Relaxed structures: Im-3m Li(111) on Pm-3m Ni3Si(111)

1 cell of Li(111) on 1 of Ni3Si(111), with [01-1] along [10-1]; the film is strained by −0.5% and −0.5% in the plane and +0.3% along its normal. The learned potential PET-MAD placed the film on the substrate, for up to three pairs of terminations. DFT then relaxed up to 6 Å on each side of the interface, with the rest of the substrate held and the rest of the film rigid, and the same atoms of each slab alone.

The interface (12 Li, 18 Ni and 6 Si atoms), relaxed in r2SCAN+rVV10:
36
Lattice="4.8902 0 0 -2.4451 4.235 0 0 0 35.84" pbc="T T F"
Ni 0.002 1.432 6.799
Si 2.444 1.417 6.809
Ni -1.203 3.525 6.805
Ni 1.215 3.525 6.798
Si 0.004 2.826 8.745
Ni 1.216 0.71 8.783
Ni 3.663 0.707 8.778
Ni 2.444 2.828 8.782
Si 0.001 0.002 10.764
Ni -1.222 2.117 10.754
Ni 1.22 2.121 10.756
Ni -0.002 4.234 10.755
Si 2.44 1.415 12.727
Ni 0.001 1.417 12.758
Ni -1.229 3.527 12.758
Ni 1.214 3.535 12.758
Ni 1.23 0.706 14.748
Ni 3.662 0.72 14.743
Si -0.003 2.826 14.743
Ni 2.433 2.818 14.749
Si 4.879 0.005 16.686
Ni -1.227 2.139 16.756
Ni 1.192 2.119 16.756
Ni 0.003 4.227 16.754
Li 2.433 1.418 18.676
Li -0.008 2.832 18.901
Li 0.004 0.009 19.427
Li 2.499 1.44 21.303
Li 0.057 2.856 21.832
Li 0.057 0.035 22.862
Li 2.509 1.448 24.125
Li 0.064 2.866 25
Li 0.062 0.046 26.133
Li 2.507 1.455 27.158
Li 0.057 2.873 27.82
Li 0.057 0.05 29.172

The slab of Pm-3m Ni3Si(111) alone (18 Ni and 6 Si atoms), relaxed in r2SCAN+rVV10:
24
Lattice="4.8902 0 0 -2.4451 4.235 0 0 0 23.04" pbc="T T F"
Ni 0.002 1.432 6.57
Si 2.444 1.417 6.58
Ni -1.203 3.525 6.576
Ni 1.215 3.525 6.569
Ni 3.663 0.707 8.549
Si 0.004 2.826 8.516
Ni 1.216 0.71 8.554
Ni 2.444 2.828 8.553
Si 0.001 0.002 10.535
Ni -1.222 2.117 10.525
Ni 1.22 2.121 10.527
Ni -0.002 4.234 10.525
Ni -0.003 1.418 12.526
Si 2.443 1.413 12.511
Ni -1.225 3.53 12.523
Ni 1.216 3.53 12.526
Ni 1.226 0.708 14.507
Ni 3.663 0.709 14.513
Si -0.003 2.825 14.534
Ni 2.444 2.819 14.507
Si 4.883 0.004 16.499
Ni -1.222 2.128 16.491
Ni 1.2 2.131 16.482
Ni -0.009 4.229 16.491

The strained slab of Im-3m Li(111) alone (12 Li atoms), relaxed in r2SCAN+rVV10:
12
Lattice="4.8902 0 0 -2.4451 4.235 0 0 0 25.6" pbc="T T F"
Li 2.502 1.455 7.119
Li 0.054 2.868 8.369
Li 0.056 0.043 9.079
Li 2.504 1.451 10.197
Li 0.056 2.863 11.278
Li 0.057 0.038 12.206
Li 2.503 1.446 13.316
Li 0.058 2.865 14.192
Li 0.056 0.044 15.325
Li 2.501 1.454 16.35
Li 0.051 2.871 17.012
Li 0.051 0.048 18.364
